Relaxed structures: MoSSe on Mo0.25W0.75Se2

In the stack, the two sheets are strained by up to about 3% to share a cell.

The stack (Mo16S13Se37W9), relaxed in r2SCAN+rVV10:
75
Lattice="11.5677 0 0 5.7839 10.0179 0 0 0 24.0794" pbc="T T F"
Se 1.929 0 7.01
Se 7.712 0 7.014
Se 4.819 1.668 7.01
Se 10.603 1.671 7.01
Se 1.928 3.339 7.014
Se 7.714 3.339 7.01
Se 4.819 5.01 7.01
Se 10.603 5.008 7.01
Se 7.712 6.679 7.014
Se 13.497 6.679 7.01
Se 4.819 8.347 7.01
Se 10.603 8.35 7.01
Mo -0.001 0 8.663
W 5.777 0.001 8.666
W 2.895 1.665 8.665
W 8.678 1.675 8.665
Mo 5.784 3.339 8.664
W 11.56 3.34 8.666
W 2.895 5.015 8.666
W 8.68 5.003 8.666
W 5.778 6.677 8.665
Mo 11.568 6.679 8.666
W 14.462 8.342 8.666
W 8.68 8.355 8.665
Se 1.928 0.003 10.314
Se 4.819 1.671 10.321
Se 10.599 1.67 10.318
Se 7.713 3.339 10.322
Se 13.493 3.34 10.317
Se 4.822 5.008 10.321
Se 10.603 5.009 10.322
Se 7.716 6.679 10.313
Se 13.498 6.677 10.323
Se 4.82 8.343 10.315
Se 10.605 8.353 10.32
Se 13.495 10.017 10.318
Se 6.092 3.509 13.85
Se 12.324 5.05 13.85
Se 5.205 0.424 13.851
Se 8.321 1.2 13.851
Se 11.436 1.97 13.855
Se 2.981 2.738 13.852
Se 9.208 4.281 13.85
Se 3.867 5.823 13.852
Se 6.98 6.592 13.857
Se 10.096 7.359 13.853
Se 13.212 8.135 13.85
Se 16.326 8.907 13.858
Se 7.875 9.672 13.86
Mo 0.31 0.171 15.56
Mo 3.425 0.94 15.558
Mo 6.539 1.711 15.556
Mo 9.653 2.482 15.557
Mo 12.769 3.253 15.558
Mo 4.314 4.023 15.557
Mo 7.428 4.793 15.557
Mo 10.543 5.563 15.557
Mo 13.657 6.335 15.557
Mo 5.203 7.106 15.559
Mo 8.318 7.875 15.56
Mo 11.433 8.646 15.557
Mo 14.546 9.418 15.558
S 5.204 0.426 17.09
S 8.319 1.198 17.09
S 11.432 1.968 17.091
S 2.979 2.739 17.09
S 6.095 3.51 17.09
S 9.208 4.279 17.091
S 12.323 5.051 17.09
S 3.869 5.822 17.091
S 6.984 6.592 17.091
S 10.098 7.362 17.091
S 13.212 8.133 17.09
S 16.326 8.904 17.091
S 7.873 9.673 17.091
